Relaxed surfaces of BiNiO3 (P-1)

Miller indices refer to the conventional cell with roughly a = 5.4 Å, b = 5.7 Å, c = 7.7 Å, alpha = 88.0°, beta = 89.8°, gamma = 88.5°. A slab's termination, or an adsorbate's site, needn't be the most stable one. Unless it was free, the lattice is the bulk crystal's, which may come from another functional.

A (112) slab with H added as an adsorbate (12 Bi, 1 H, 12 Ni and 36 O atoms, net moment 1 μB), relaxed in r2SCAN+U with the first 20 atoms held:
61
Lattice="7.7119 0 0 -0.1623 10.942 0 0 0 22.4676" pbc="T T F"
O 3.8 0.676 6.22
O 7.492 4.321 6.289
O 0.535 9.878 6.39
O 4.123 5.96 6.553
O 6.205 7.603 6.621
Bi 2.106 5.268 7.117
Ni 4.265 2.327 7.213
Ni 0.346 2.661 7.201
Bi 6.105 5.563 7.21
Bi 2.358 10.401 7.219
O 2.38 3.108 7.284
Ni 0.297 8.066 7.296
O 6.249 1.885 7.409
Ni 4.29 7.823 7.371
O 2.308 8.205 7.439
Bi 6.187 10.632 7.408
O 4.242 9.711 8.186
O 0.081 6.247 8.325
O 1.299 0.804 8.352
O 5.071 4.067 8.359
O 7.397 9.019 8.92
O 3.978 1.506 9.03
O 5.006 6.868 9.025
O 0.341 3.331 9.06
O 2.446 5.071 9.226
O 6.366 0.271 9.584
Bi 2.269 2.604 9.608
Bi 6.047 2.477 9.752
Ni 0.488 5.173 9.974
Ni 4.366 5.171 9.976
Ni 0.4 10.644 9.973
Ni 4.271 10.656 10.024
Bi 2.65 7.858 10.187
O 2.314 10.055 10.306
Bi 6.44 7.803 10.379
O 6.263 5.244 10.74
O 0.644 6.992 10.884
O 1.338 1.332 11.041
O 3.708 3.506 10.97
O 4.713 8.866 11.016
O 0.941 4.115 11.63
O 3.641 6.282 11.587
O 7.487 9.521 11.651
O 4.324 0.637 11.89
O 6.443 2.108 12.419
O 2.39 8.434 12.482
Bi 2.281 10.641 12.461
Ni 0.749 2.334 12.637
Ni 4.411 2.518 12.609
Bi 2.62 4.803 12.75
O 6.3 7.224 12.685
Ni 0.616 7.683 12.726
Bi 6.607 5.058 12.837
Ni 4.316 7.886 12.752
Bi 6.267 10.872 12.933
O 2.52 2.794 13.369
O 4.606 4.402 13.418
O 0.724 0.562 13.59
O 1.257 6.062 13.674
O 4.511 9.37 14.011
H 4.596 9.103 14.932

A (112) slab with H added as an adsorbate (12 Bi, 1 H, 12 Ni and 36 O atoms, net moment 1 μB), relaxed in r2SCAN+U with the first 20 atoms held:
61
Lattice="7.7119 0 0 -0.1623 10.942 0 0 0 22.4676" pbc="T T F"
O 3.8 0.676 6.22
O 7.492 4.321 6.289
O 0.535 9.878 6.39
O 4.123 5.96 6.553
O 6.205 7.603 6.621
Bi 2.106 5.268 7.117
Ni 4.265 2.327 7.213
Ni 0.346 2.661 7.201
Bi 6.105 5.563 7.21
Bi 2.358 10.401 7.219
O 2.38 3.108 7.284
Ni 0.297 8.066 7.296
O 6.249 1.885 7.409
Ni 4.29 7.823 7.371
O 2.308 8.205 7.439
Bi 6.187 10.632 7.408
O 4.242 9.711 8.186
O 0.081 6.247 8.325
O 1.299 0.804 8.352
O 5.071 4.067 8.359
O 7.436 9.007 8.946
O 3.971 1.518 9.013
O 5.01 6.848 8.995
O 0.334 3.338 9.055
O 2.444 5.076 9.223
O 6.395 0.271 9.586
Bi 2.244 2.581 9.646
Bi 6.038 2.483 9.734
Ni 0.51 5.171 9.975
Ni 4.354 5.174 9.972
Ni 0.441 10.638 10.025
Ni 4.274 10.67 9.967
Bi 2.677 7.874 10.231
Bi 6.472 7.724 10.332
O 2.366 10.081 10.39
O 6.274 5.304 10.733
O 0.684 6.992 10.899
O 3.695 3.528 10.974
O 4.803 8.879 10.95
O 1.272 1.339 11.084
O 0.932 4.12 11.635
O 3.67 6.285 11.584
O 4.349 0.738 11.744
O -0.129 9.52 11.726
O 6.389 2.231 12.506
O 2.484 8.423 12.492
Ni 4.404 2.581 12.61
Bi 2.463 10.61 12.571
Ni 0.703 2.353 12.679
O 6.326 7.267 12.675
Ni 0.648 7.744 12.725
Ni 4.431 8.002 12.732
Bi 6.097 10.878 12.685
Bi 2.605 4.837 12.755
Bi 6.603 5.099 12.849
O 2.494 2.815 13.385
O 4.585 4.445 13.44
O 1.21 6.078 13.663
O 4.603 9.725 13.68
O 0.419 0.669 13.892
H 0.338 0.922 14.819

A (112) slab (12 Bi, 12 Ni and 36 O atoms), relaxed in r2SCAN+U with the first 20 atoms held:
60
Lattice="7.7119 0 0 -0.1623 10.942 0 0 0 22.4676" pbc="T T F"
O 3.8 0.676 6.22
O 7.492 4.321 6.289
O 0.535 9.878 6.39
O 4.123 5.96 6.553
O 6.205 7.603 6.621
Bi 2.106 5.268 7.117
Ni 4.265 2.327 7.213
Ni 0.346 2.661 7.201
Bi 6.105 5.563 7.21
Bi 2.358 10.401 7.219
O 2.38 3.108 7.284
Ni 0.297 8.066 7.296
O 6.249 1.885 7.409
Ni 4.29 7.823 7.371
O 2.308 8.205 7.439
Bi 6.187 10.632 7.408
O 4.242 9.711 8.186
O 0.081 6.247 8.325
O 1.299 0.804 8.352
O 5.071 4.067 8.359
O 7.423 9.009 8.927
O 3.973 1.516 9.023
O 5.011 6.85 9.003
O 0.333 3.349 9.051
O 2.445 5.062 9.231
O 6.387 0.275 9.561
Bi 2.255 2.608 9.626
Bi 6.036 2.484 9.718
Ni 0.503 5.18 9.988
Ni 4.359 5.181 9.989
Ni 0.425 10.652 9.989
Ni 4.278 10.652 9.988
Bi 6.466 7.757 10.35
Bi 2.683 7.879 10.256
O 2.334 10.085 10.42
O 6.273 5.294 10.745
O 0.674 7.012 10.925
O 1.298 1.353 11.046
O 3.711 3.511 10.972
O 4.743 8.845 10.951
O 3.648 6.296 11.617
O 7.418 9.551 11.619
O 0.927 4.114 11.653
O 4.485 0.654 11.784
O 6.414 2.154 12.55
Ni 4.432 2.539 12.604
O 2.469 8.476 12.573
Bi 2.381 10.668 12.576
Ni 0.715 2.292 12.679
O 6.338 7.253 12.69
Bi 2.614 4.8 12.767
Ni 0.66 7.703 12.774
Ni 4.453 8.031 12.762
Bi 6.202 10.903 12.753
Bi 6.615 5.092 12.858
O 2.517 2.758 13.352
O 4.595 4.402 13.422
O 0.484 0.47 13.575
O 1.226 6.043 13.686
O 4.915 9.69 13.749
